Relaxed structures from a DFT study of interstitial H in amorphous InGaZnO4 (cooled at 270 K/ps)

They can include metastable forms and reference structures, such as a clean host or a free molecule. Learned potentials proposed many of the starting structures, and made any amorphous part.

A periodic cell (Ga24HIn24O96Zn24, charge +1), relaxed in r2SCAN:
169
Lattice="12.9055 0 0 0 12.9055 0 0 0 12.9055" pbc="T T T"
In 10.174 7.682 0.033
Zn 11.694 1.974 0.126
O 6.031 9.602 0.227
Zn 10.971 11.175 0.21
Ga 3.882 2.736 0.343
O 0.435 0.943 0.449
O 10.479 5.682 0.63
O 2.922 9.841 0.657
In 3.64 6.211 0.809
In 0.368 6.906 0.848
Zn 1.397 11.231 0.795
O 12.595 10.469 0.879
O 5.471 12.454 0.93
O 7.853 3.821 1.001
O 0.92 4.873 1.012
O 9.166 11.264 1.179
O 8.472 8.494 1.253
In 9.498 0.513 1.599
O 5.321 2.608 1.573
Zn 9.599 4.301 1.609
O 10.494 2.552 1.672
O 11.59 7.87 1.828
O 2.808 2.278 1.949
Ga 1.228 1.201 2.11
O 4.542 7.742 2.077
In 6.488 8.572 2.051
Ga 6.682 3.6 2.31
O 1.805 7.547 2.295
Ga 3.06 8.924 2.269
O 1.866 12.396 2.259
Zn 12.212 9.611 2.546
O 3.614 5.124 2.588
Zn 6.371 11.939 2.604
Zn 9.048 9.998 2.679
In 1.775 4.137 2.82
O 7.92 0.193 2.896
O 0.345 2.578 2.966
O 11.035 0.379 3.131
O 9.29 5.452 3.123
Zn 10.564 6.833 3.087
In 4.498 1.777 3.293
O 7.123 10.206 3.269
O 6.375 5.07 3.403
O 3.663 10.01 3.582
In 11.292 2.485 3.747
O 10.679 10.263 3.814
O 4.888 12.7 3.833
O 6.696 2.471 3.889
In 4.605 6.429 3.881
O 0.678 9.352 3.906
Ga 7.907 6.206 4.028
O 6.46 7.538 3.994
In 2.864 11.892 3.971
In 1.128 7.322 4.285
O 9.011 7.863 4.278
Ga 7.932 1.153 4.428
Ga 11.059 12.013 4.405
O 1.507 5.283 4.586
O 2.213 0.826 4.735
O 11.895 7.069 4.684
O 9.417 2.146 4.778
O 4.191 3.009 4.915
O 3.183 7.707 5.044
O 12.86 11.988 4.988
O 10.946 4.246 5.191
In 7.1 9.117 5.262
In 6.047 3.932 5.361
In 10.471 8.709 5.5
Ga 0.568 10.31 5.453
Ga 3.661 9.449 5.559
Zn 5.589 12.098 5.596
O 12.631 2.096 5.685
O 7.861 5.244 5.679
O 5.357 10.202 5.8
O 2.329 10.747 5.825
O 7.314 0.14 5.877
Ga 0.739 0.482 5.92
O 4.794 5.57 5.862
O 10.241 12.615 5.929
Zn 2.797 5.153 6.043
Ga 11.474 5.792 5.971
Zn 3.173 1.944 6.106
In 9.143 3.645 6.206
O 8.775 9.83 6.281
O 12.191 9.451 6.417
Zn 10.986 1.292 6.761
O 7.072 2.879 6.909
Ga 0.371 3.389 6.851
O 4.875 0.482 6.986
O 2.254 3.486 7.026
O 10.247 6.824 6.994
O 12.864 5.163 7.058
O 6.785 7.813 7.087
In 8.821 11.734 7.116
Zn 8.253 6.477 7.18
O 2.091 0.616 7.312
In 4.874 7.002 7.466
O 12.557 0.399 7.632
Ga 6.601 1.151 7.553
O 3.663 8.847 7.634
O 10.173 2.724 7.71
O 3.006 6.144 7.834
H 8.925 8.984 7.809
Ga 3.624 0.02 8.23
Zn 12.201 9.245 8.265
Zn 2.204 7.851 8.514
O 7.566 12.728 8.463
O 10.103 11.054 8.62
O 0.133 2.853 8.66
O 7.857 5.26 8.664
O 0.392 7.402 8.651
O 8.827 8.527 8.683
Ga 1.084 1.282 8.777
Zn 2.86 4.431 8.792
Zn 6.597 3.771 8.903
Ga 0.153 5.592 8.887
O 6.251 10.3 8.878
O 3.45 11.312 9.027
Zn 10.338 6.974 9.128
Ga 7.032 8.57 9.066
Ga 4.479 9.726 9.107
O 6.093 1.911 9.212
O 0.047 10.78 9.15
In 11.618 12.315 9.198
O 5.386 7.748 9.439
O 3.139 1.319 9.468
O 11.373 5.196 9.507
In 11.031 2.937 9.617
O 4.522 4.049 9.663
O 11.238 8.555 9.73
Ga 6.936 11.732 9.883
O 10.559 0.951 10.021
O 1.464 4.98 10.028
Zn 9.816 9.837 10.118
Ga 4.559 2.229 10.188
In 1.722 11.108 10.203
O 0.706 0.283 10.298
O 1.742 8.998 10.342
Ga 8.379 5.209 10.443
Zn 0.013 8.111 10.595
O 9.485 3.726 10.974
O 6.873 4.337 11.039
O 9.459 6.572 10.977
O 7.377 8.722 10.964
O 4.319 9.54 11.044
O 8.412 11.443 10.957
O 5.682 12.244 11.132
Zn 9.325 0.283 11.322
Zn 5.096 5.087 11.281
Ga 5.709 8.317 11.575
O 12.269 3.343 11.681
In 11.092 5.122 11.67
Ga 1.536 0.768 11.896
O 5.043 1.955 11.949
Zn 2.746 8.598 11.92
O 2.425 2.337 11.979
In 1.415 4.201 11.962
O 12.181 7.023 11.977
O 2.413 11.986 12.046
O 10.145 9.601 12.075
Zn 7.901 3.061 12.152
O 5.147 6.755 12.271
Ga 6.185 0.584 12.465
O 7.929 1.136 12.479
O 2.117 6.952 12.522
O 3.657 4.453 12.564
In 8.108 10.084 12.593
In 4.462 11.086 12.585
O 10.672 0.226 12.776

A periodic cell (Ga24HIn24O96Zn24, charge +1), relaxed in HSE06:
169
Lattice="12.9055 0 0 0 12.9055 0 0 0 12.9055" pbc="T T T"
In 10.181 7.673 0.035
Zn 11.691 1.98 0.135
O 6.047 9.598 0.217
Zn 10.972 11.164 0.216
Ga 3.882 2.746 0.345
O 0.44 0.955 0.453
O 10.447 5.679 0.595
O 2.939 9.861 0.657
In 3.664 6.213 0.793
In 0.387 6.909 0.84
Zn 1.402 11.248 0.811
O 12.599 10.482 0.9
O 5.485 12.439 0.904
O 7.85 3.81 1.006
O 0.931 4.883 1.003
O 8.472 8.491 1.244
O 9.17 11.256 1.181
In 9.534 0.496 1.636
O 5.308 2.621 1.584
Zn 9.594 4.303 1.605
O 10.496 2.547 1.7
O 11.6 7.849 1.818
O 2.809 2.296 1.964
In 6.498 8.573 2.037
Ga 1.228 1.226 2.11
O 4.553 7.751 2.069
Ga 6.68 3.598 2.311
O 1.788 7.58 2.295
Ga 3.071 8.922 2.253
O 1.852 12.421 2.277
Zn 12.214 9.593 2.55
O 3.604 5.16 2.578
Zn 6.379 11.952 2.593
Zn 9.043 9.999 2.682
In 1.777 4.156 2.807
O 7.934 0.2 2.895
O 0.349 2.598 2.977
O 9.293 5.464 3.113
Zn 10.574 6.838 3.106
O 11.043 0.38 3.166
In 4.502 1.788 3.296
O 7.116 10.199 3.258
O 6.375 5.064 3.404
O 3.628 10.025 3.569
In 11.296 2.487 3.756
O 10.675 10.264 3.824
O 4.874 12.711 3.823
O 6.7 2.474 3.883
In 4.619 6.434 3.87
O 0.655 9.333 3.933
Ga 7.915 6.198 4.025
O 6.478 7.534 3.966
In 2.857 11.905 3.969
In 1.137 7.321 4.276
O 9.02 7.856 4.297
Ga 7.93 1.159 4.429
Ga 11.059 12.005 4.429
O 1.524 5.297 4.569
O 11.905 7.061 4.696
O 2.209 0.812 4.764
O 9.419 2.142 4.783
O 4.209 2.995 4.922
O 3.196 7.713 5.027
O 12.851 11.982 5.019
O 10.94 4.239 5.199
In 7.095 9.108 5.248
In 6.049 3.935 5.352
In 10.467 8.705 5.511
Ga 3.657 9.458 5.521
Ga 0.558 10.304 5.46
Zn 5.58 12.102 5.591
O 12.635 2.09 5.703
O 7.871 5.226 5.668
O 4.802 5.579 5.845
O 5.354 10.195 5.766
O 2.322 10.74 5.811
O 7.306 0.144 5.868
Ga 0.738 0.477 5.937
O 10.228 12.609 5.942
Zn 2.805 5.151 6.039
Ga 11.474 5.785 5.974
Zn 3.168 1.946 6.111
In 9.141 3.632 6.204
O 8.76 9.829 6.271
O 12.174 9.458 6.429
Zn 10.987 1.291 6.758
O 7.06 2.874 6.894
Ga 0.375 3.386 6.863
O 4.869 0.468 7
O 2.252 3.489 7.024
O 10.246 6.817 6.988
O 12.859 5.155 7.063
O 6.774 7.808 7.055
In 8.814 11.721 7.114
Zn 8.242 6.474 7.166
O 2.079 0.618 7.335
In 4.868 7.024 7.443
Ga 6.597 1.145 7.545
O 12.548 0.391 7.647
O 3.659 8.85 7.646
O 10.157 2.715 7.711
O 3.026 6.143 7.83
H 8.895 8.984 7.791
Ga 3.616 0.025 8.245
Zn 12.212 9.261 8.277
O 7.552 12.706 8.444
Zn 2.215 7.838 8.529
O 10.081 11.068 8.631
O 0.119 2.845 8.662
O 7.881 5.245 8.65
O 0.404 7.39 8.671
O 8.806 8.523 8.659
Ga 1.065 1.278 8.783
Zn 2.875 4.438 8.798
Zn 6.608 3.767 8.895
Ga 0.159 5.583 8.892
O 6.239 10.296 8.884
O 3.43 11.314 9.034
Zn 10.342 6.962 9.112
Ga 7.022 8.572 9.066
Ga 4.469 9.734 9.108
O 6.112 1.906 9.207
O 0.005 10.786 9.227
In 11.593 12.32 9.197
O 5.396 7.735 9.421
O 3.156 1.33 9.472
O 11.384 5.182 9.507
In 11.015 2.936 9.607
O 4.539 4.042 9.657
O 11.231 8.542 9.713
Ga 6.939 11.725 9.88
O 10.578 0.956 10.046
O 1.465 4.961 10.033
Zn 9.807 9.814 10.109
Ga 4.583 2.227 10.18
In 1.712 11.119 10.21
O 0.725 0.288 10.305
Ga 8.395 5.202 10.426
O 1.733 9.019 10.355
Zn 0.002 8.115 10.597
O 9.496 3.727 10.961
O 6.887 4.347 11.025
O 9.465 6.566 10.956
O 7.38 8.725 10.956
O 4.33 9.532 11.04
O 8.401 11.44 10.968
O 5.673 12.238 11.115
Zn 9.322 0.285 11.338
Zn 5.108 5.084 11.277
Ga 5.72 8.318 11.572
O 12.268 3.362 11.7
In 11.092 5.127 11.657
Ga 1.541 0.769 11.904
O 5.031 1.951 11.949
Zn 2.741 8.623 11.925
O 2.415 2.341 12.008
In 1.405 4.185 11.963
O 12.19 7.016 11.986
O 2.407 11.985 12.048
Zn 7.897 3.07 12.149
O 10.143 9.584 12.076
O 5.163 6.757 12.267
Ga 6.178 0.578 12.44
O 7.904 1.148 12.434
O 2.14 6.977 12.546
O 3.662 4.456 12.56
In 8.12 10.076 12.592
In 4.474 11.079 12.573
O 10.661 0.227 12.801

A periodic cell (Ga24HIn24O96Zn24, charge +1), relaxed in r2SCAN:
169
Lattice="12.9055 0 0 0 12.9055 0 0 0 12.9055" pbc="T T T"
O 6.147 9.617 0.083
In 10.161 7.654 0.334
O 0.412 1.084 0.43
Ga 4.053 2.813 0.398
Zn 12.144 2.7 0.461
O 2.973 9.835 0.554
In 3.792 6.315 0.784
O 12.709 10.343 0.807
Zn 1.449 11.232 0.76
O 10.679 5.633 0.868
In 0.393 6.878 0.871
O 5.455 12.395 0.998
O 8.049 3.963 1.229
O 1.095 4.911 1.168
O 8.949 11.336 1.193
In 9.614 0.411 1.361
O 8.54 8.522 1.383
O 10.658 2.468 1.623
O 5.505 2.69 1.617
Zn 9.806 4.26 1.863
O 11.669 7.864 1.935
Ga 1.381 1.227 2.024
O 2.973 2.275 1.999
In 6.549 8.64 1.955
O 4.626 7.817 2.083
O 1.877 7.643 2.204
Ga 3.148 8.978 2.172
O 1.847 12.395 2.27
Ga 6.839 3.631 2.47
Zn 12.238 9.656 2.543
O 3.785 5.223 2.571
Zn 6.538 11.993 2.597
Zn 9.065 10.044 2.671
O 8.049 0.297 2.864
In 2.006 4.145 2.901
O 11.151 0.182 2.958
O 0.516 2.546 2.978
Zn 10.707 6.777 3.225
In 4.696 1.775 3.293
O 7.105 10.235 3.272
O 6.549 5.106 3.554
O 9.54 5.207 3.614
O 3.65 10.022 3.55
In 11.508 2.156 3.673
O 10.691 10.219 3.817
O 4.93 12.703 3.83
In 4.734 6.47 3.931
O 6.569 7.59 3.95
In 2.916 11.891 3.938
O 6.807 2.493 4.021
O 0.671 9.408 3.969
Ga 8.003 6.272 4.187
In 1.296 7.393 4.196
O 9.216 7.746 4.222
O 9.557 2.32 4.42
Ga 11.003 11.969 4.377
Ga 8.123 1.152 4.459
O 1.614 5.343 4.574
O 12.132 7.151 4.661
O 4.194 3.081 4.793
O 2.342 0.727 4.9
O 3.257 7.741 5.076
O 11.713 4.122 5.247
In 6.918 9.216 5.239
O 12.721 11.931 5.189
In 6.071 3.953 5.461
Ga 3.604 9.498 5.484
In 9.589 4.031 5.558
In 10.42 8.709 5.608
Ga 0.471 10.242 5.575
O 9.925 12.766 5.648
Zn 5.492 12.224 5.659
O 12.515 1.751 5.752
O 5.215 10.329 5.827
O 2.26 10.733 5.848
O 7.221 0.296 5.906
Ga 0.84 0.382 5.879
O 7.941 5.323 5.882
O 4.788 5.572 5.867
Ga 11.972 5.841 5.896
O 8.681 9.902 6.046
Zn 3.358 1.954 6.086
Zn 2.788 5.052 6.098
Ga 0.22 3.363 6.581
O 12.078 9.527 6.685
O 10.51 6.647 6.785
Zn 10.786 1.194 6.851
O 2.158 3.279 6.865
O 6.499 7.902 6.911
In 8.666 11.742 6.986
O 4.62 0.53 7.061
O 0.282 5.197 7.111
O 9.86 2.84 7.236
O 6.47 2.897 7.177
Zn 8.481 6.355 7.479
O 1.531 0.474 7.604
In 4.786 6.927 7.572
Ga 6.44 1.111 7.66
O 3.046 5.877 7.906
O 3.449 8.676 7.898
Ga 3.252 0.198 8.327
O 11.717 0.253 8.26
O 12.652 2.983 8.422
O 7.289 12.514 8.399
Zn 11.247 6.94 8.549
Zn 2.033 7.489 8.497
Zn 11.42 10.105 8.473
O 8.635 7.902 8.59
O 9.808 11.095 8.56
Zn 3.026 3.932 8.71
Ga 6.944 8.559 8.665
O 5.943 10.211 8.737
Ga 0.24 1.246 8.788
Zn 6.716 3.796 8.918
O 8.342 4.892 8.878
Ga 0.24 4.974 9.017
O 0.393 6.905 9.103
Ga 4.126 9.924 9.083
O 3.075 11.458 9.115
In 10.159 3.364 9.203
O 3.404 1.695 9.34
O 11.328 5.154 9.517
O 5.737 7.381 9.528
O 11.192 8.533 9.526
O 6.529 1.805 9.557
O 4.796 4.049 9.632
O 9.736 1.46 9.892
Ga 6.921 11.372 9.886
O 1.687 4.469 9.977
In 10.535 12.47 9.984
Ga 4.85 2.255 10.271
Zn 9.41 8.478 10.316
In 1.279 11.311 10.341
O 0.804 0.53 10.361
O 1.47 9.254 10.44
O 12.093 11.059 10.387
Zn 8.051 0.99 10.58
Zn 12.78 8.178 10.585
Ga 8.364 5.364 10.697
O 7.39 9.282 10.677
O 4.261 9.461 10.931
O 8.432 11.877 10.901
O 9.525 3.931 11.247
Zn 5.179 5.271 11.175
O 5.755 12.138 11.188
O 6.912 4.422 11.252
Ga 5.815 8.373 11.31
O 9.3 6.75 11.386
In 11.14 5.237 11.731
Zn 2.647 8.58 11.789
Ga 1.646 0.939 11.924
O 12.588 3.761 11.902
O 5.112 1.883 12.038
In 1.709 4.423 12.035
O 10.038 9.416 12.037
O 12.12 7.143 12.071
O 2.377 12.094 12.094
O 2.545 2.452 12.175
O 5.272 6.9 12.24
Zn 11.454 10.716 12.326
Zn 7.967 3.201 12.403
O 2.165 6.853 12.434
In 8.19 10.341 12.476
In 4.491 11.035 12.526
O 10.874 12.723 12.461
H 11.75 0.208 12.65
Ga 6.218 0.508 12.591
O 7.911 1.24 12.607
O 3.882 4.535 12.588

A periodic cell (Ga24HIn24O96Zn24, charge +1), relaxed in HSE06:
169
Lattice="12.9055 0 0 0 12.9055 0 0 0 12.9055" pbc="T T T"
O 6.169 9.606 0.083
In 10.156 7.642 0.34
O 0.4 1.089 0.432
Ga 4.041 2.818 0.402
Zn 12.113 2.682 0.455
O 2.989 9.86 0.559
In 3.809 6.317 0.773
O 12.711 10.348 0.813
Zn 1.448 11.248 0.769
O 10.641 5.63 0.852
In 0.414 6.9 0.86
O 5.463 12.381 0.979
O 8.028 3.965 1.231
O 1.103 4.942 1.156
O 8.851 11.342 1.19
In 9.622 0.379 1.394
O 8.554 8.478 1.42
O 10.642 2.462 1.641
O 5.484 2.703 1.629
Zn 9.786 4.26 1.861
O 11.678 7.84 1.926
In 6.566 8.634 1.949
Ga 1.375 1.258 2.017
O 2.963 2.305 2.019
O 4.641 7.826 2.074
O 1.87 7.668 2.208
Ga 3.159 8.974 2.155
O 1.835 12.43 2.269
Ga 6.823 3.644 2.472
Zn 12.244 9.633 2.54
O 3.779 5.25 2.563
Zn 6.574 11.986 2.56
Zn 9.055 10.033 2.655
O 8.057 0.319 2.863
In 1.994 4.175 2.877
O 11.146 0.18 2.978
O 0.497 2.574 2.96
Zn 10.721 6.766 3.237
In 4.689 1.802 3.305
O 7.094 10.222 3.268
O 3.629 10.061 3.508
O 6.55 5.109 3.564
O 9.54 5.194 3.62
In 11.506 2.149 3.664
O 10.683 10.224 3.805
O 4.918 12.734 3.816
In 4.75 6.474 3.921
O 6.584 7.585 3.946
In 2.917 11.928 3.912
O 6.812 2.514 4.02
O 0.663 9.389 3.981
Ga 8.014 6.265 4.195
In 1.306 7.388 4.189
O 9.237 7.723 4.246
Ga 11.007 11.96 4.389
Ga 8.113 1.175 4.451
O 9.575 2.305 4.454
O 1.639 5.348 4.559
O 12.156 7.129 4.659
O 4.221 3.076 4.824
O 2.335 0.733 4.897
O 3.272 7.763 5.04
In 6.91 9.209 5.232
O 12.724 11.931 5.194
O 11.712 4.134 5.272
Ga 3.609 9.527 5.393
In 6.08 3.964 5.47
In 9.602 4.025 5.56
In 10.415 8.718 5.599
Ga 0.476 10.244 5.566
Zn 5.489 12.236 5.638
O 12.53 1.765 5.74
O 9.939 12.75 5.662
O 5.214 10.333 5.786
O 2.264 10.736 5.815
O 7.224 0.304 5.887
Ga 0.838 0.387 5.877
O 7.962 5.313 5.885
O 4.806 5.59 5.853
Ga 11.975 5.85 5.912
O 8.669 9.901 6.027
Zn 3.35 1.947 6.093
Zn 2.817 5.031 6.078
Ga 0.228 3.375 6.58
O 12.07 9.526 6.661
Zn 10.796 1.208 6.83
O 10.529 6.668 6.798
O 2.162 3.285 6.864
O 6.474 7.931 6.911
In 8.654 11.737 6.954
O 4.621 0.523 7.067
O 0.285 5.206 7.122
O 6.479 2.896 7.172
O 9.882 2.857 7.248
Zn 8.515 6.339 7.49
O 1.548 0.479 7.592
Ga 6.435 1.111 7.646
In 4.776 6.954 7.559
O 3.071 5.86 7.891
O 3.432 8.646 7.963
O 11.741 0.278 8.24
Ga 3.256 0.179 8.333
O 12.686 2.988 8.418
Zn 11.396 10.079 8.449
O 7.277 12.5 8.358
Zn 2.035 7.43 8.511
O 9.823 11.12 8.508
Zn 11.27 6.93 8.567
O 8.622 7.899 8.584
Zn 3.028 3.946 8.722
Ga 6.935 8.55 8.67
Ga 0.266 1.254 8.775
O 5.931 10.2 8.762
Zn 6.718 3.781 8.923
O 8.35 4.878 8.885
Ga 0.235 4.951 9.025
O 0.388 6.887 9.126
Ga 4.112 9.911 9.106
O 3.058 11.444 9.119
In 10.15 3.36 9.211
O 3.414 1.667 9.349
O 6.532 1.782 9.549
O 11.329 5.132 9.527
O 5.728 7.373 9.519
O 11.185 8.536 9.533
O 4.801 4.024 9.636
O 9.761 1.452 9.903
Ga 6.898 11.397 9.859
In 10.552 12.474 9.914
O 1.689 4.483 9.995
O 0.816 0.54 10.348
Ga 4.858 2.237 10.265
Zn 9.399 8.457 10.324
O 12.073 11.1 10.407
In 1.264 11.325 10.357
O 1.434 9.287 10.491
Zn 8.073 0.975 10.584
Zn 12.772 8.174 10.594
Ga 8.376 5.349 10.698
O 7.395 9.24 10.685
O 4.27 9.453 10.949
O 8.422 11.855 10.86
O 9.531 3.921 11.246
O 6.92 4.416 11.239
Zn 5.183 5.25 11.184
O 5.747 12.132 11.182
Ga 5.819 8.351 11.302
O 9.31 6.733 11.383
In 11.137 5.235 11.739
Zn 2.637 8.615 11.808
Ga 1.63 0.938 11.925
O 12.579 3.772 11.923
O 5.084 1.879 12.038
In 1.696 4.409 12.045
O 12.123 7.128 12.082
O 10.027 9.41 12.066
O 2.351 12.101 12.093
O 2.518 2.449 12.212
O 5.288 6.886 12.243
Zn 11.442 10.729 12.337
Zn 7.96 3.202 12.41
In 8.184 10.348 12.441
O 2.186 6.883 12.454
In 4.523 11.011 12.533
Ga 6.197 0.51 12.575
O 7.879 1.242 12.575
O 3.866 4.533 12.589
O 10.871 12.723 12.567
H 11.747 0.192 12.767

A periodic cell (Ga24HIn24O96Zn24, charge +1), relaxed in r2SCAN:
169
Lattice="12.9055 0 0 0 12.9055 0 0 0 12.9055" pbc="T T T"
Zn 11.699 1.923 0.08
In 10.191 7.66 0.054
O 6.024 9.579 0.247
Zn 10.986 11.12 0.218
O 0.457 0.915 0.435
Ga 3.951 2.754 0.352
O 2.934 9.838 0.64
O 10.485 5.659 0.661
In 3.672 6.201 0.823
In 0.399 6.914 0.823
Zn 1.399 11.24 0.777
O 12.617 10.439 0.906
O 7.916 3.828 1.049
O 0.98 4.891 1.038
O 5.479 12.436 0.958
O 9.143 11.222 1.2
O 8.472 8.445 1.275
In 9.467 0.46 1.568
O 5.388 2.593 1.578
O 10.511 2.472 1.657
Zn 9.671 4.26 1.675
O 11.617 7.828 1.859
O 2.867 2.275 1.967
Ga 1.296 1.19 2.076
O 4.544 7.729 2.123
In 6.491 8.529 2.062
Ga 3.073 8.916 2.249
O 1.918 12.382 2.242
Ga 6.736 3.585 2.345
O 1.804 7.562 2.291
O 3.66 5.119 2.608
Zn 12.24 9.569 2.559
Zn 6.397 11.908 2.633
Zn 9.047 9.926 2.691
In 1.826 4.12 2.824
O 7.938 0.181 2.929
O 0.387 2.548 2.943
O 11.051 0.233 3.056
Zn 10.611 6.787 3.123
In 4.573 1.737 3.29
O 9.438 5.312 3.297
O 7.123 10.167 3.29
O 6.439 5.053 3.438
O 3.643 9.993 3.587
In 11.353 2.251 3.666
O 10.684 10.184 3.818
O 6.728 2.454 3.917
In 4.63 6.407 3.931
O 4.901 12.662 3.86
O 6.492 7.501 4.017
O 0.665 9.316 3.959
In 2.87 11.881 3.982
Ga 7.979 6.157 4.06
In 1.129 7.296 4.277
O 9.053 7.811 4.257
Ga 8.001 1.164 4.449
Ga 11.07 11.924 4.384
O 1.492 5.264 4.564
O 2.163 0.793 4.72
O 9.478 2.239 4.708
O 11.899 7.072 4.751
O 4.207 2.971 4.891
O 12.854 11.926 5.007
O 3.175 7.683 5.084
In 7.073 9.087 5.284
In 6.041 3.916 5.39
In 10.473 8.701 5.516
Ga 3.666 9.428 5.519
Ga 0.577 10.262 5.505
O 12.54 1.972 5.621
Zn 5.607 12.095 5.635
O 7.909 5.225 5.726
O 11.204 4.194 5.761
O 5.341 10.186 5.818
O 10.189 12.612 5.827
O 7.353 0.155 5.89
Ga 0.714 0.439 5.917
O 4.777 5.54 5.906
O 2.34 10.713 5.86
Zn 2.983 2.074 5.998
Zn 2.69 5.217 6.113
Ga 11.544 5.941 6.177
In 9.177 3.631 6.261
O 8.765 9.818 6.268
O 12.184 9.469 6.507
Ga 0.068 3.53 6.663
Zn 10.977 1.212 6.766
O 7.062 2.872 6.923
O 2.049 3.495 6.946
O 4.942 0.425 7.044
O 0.155 5.368 7.098
O 10.227 6.93 7.059
O 6.76 7.792 7.107
In 8.841 11.727 7.093
Zn 8.243 6.482 7.221
O 2.052 0.695 7.302
Ga 6.642 1.132 7.585
In 4.882 6.923 7.589
O 12.527 0.306 7.668
O 9.93 2.458 7.754
O 3.691 8.79 7.785
H 8.857 9.023 7.801
O 3.001 6.098 7.891
Ga 3.599 0.156 8.223
Zn 11.827 9.73 8.316
O 12.803 2.894 8.481
O 7.577 12.651 8.466
Zn 2.176 7.831 8.572
O 10.207 11.091 8.573
Ga 0.974 1.413 8.679
Zn 2.886 4.303 8.74
O 8.025 5.18 8.662
O 8.777 8.613 8.698
Zn 6.679 3.763 8.89
O 0.437 7.315 8.897
O 6.183 10.253 8.908
Ga 0.227 5.517 8.97
O 3.36 11.434 9.017
Ga 6.993 8.526 9.088
Ga 4.377 9.885 9.115
Zn 10.387 6.983 9.153
O 6.217 1.893 9.269
O 3.196 1.497 9.415
In 11.571 12.481 9.387
In 10.883 3.005 9.543
O 11.38 5.178 9.501
O 4.611 4.079 9.6
O 5.591 7.405 9.566
O 11.177 8.608 9.693
O 12.677 10.823 9.7
Ga 6.934 11.68 9.89
O 1.503 4.729 10.023
O 0.754 0.444 10.25
O 10.499 1.07 10.167
Ga 4.662 2.273 10.183
Zn 9.735 9.849 10.153
In 1.667 11.19 10.229
O 1.743 9.106 10.346
Ga 8.395 5.238 10.483
Zn 12.857 8.243 10.571
O 8.442 11.411 10.938
O 9.491 3.753 11.027
O 9.488 6.591 10.999
O 7.386 8.771 10.984
O 4.346 9.5 11.001
O 6.893 4.358 11.059
Zn 5.12 5.159 11.222
O 5.713 12.21 11.164
Zn 9.272 0.268 11.383
Ga 5.726 8.265 11.545
O 12.307 3.356 11.745
In 11.129 5.113 11.696
Ga 1.574 0.805 11.886
Zn 2.727 8.606 11.887
O 5.101 1.964 11.95
O 2.487 2.335 12.046
In 1.452 4.17 12.008
O 12.18 7.06 11.977
O 2.425 12.016 12.047
O 10.138 9.58 12.112
Zn 7.901 3.081 12.194
O 5.211 6.744 12.348
Ga 6.188 0.57 12.499
O 2.162 6.948 12.514
O 7.932 1.135 12.556
O 3.714 4.46 12.557
In 8.098 10.053 12.623
In 4.484 11.052 12.599
O 10.683 0.154 12.773
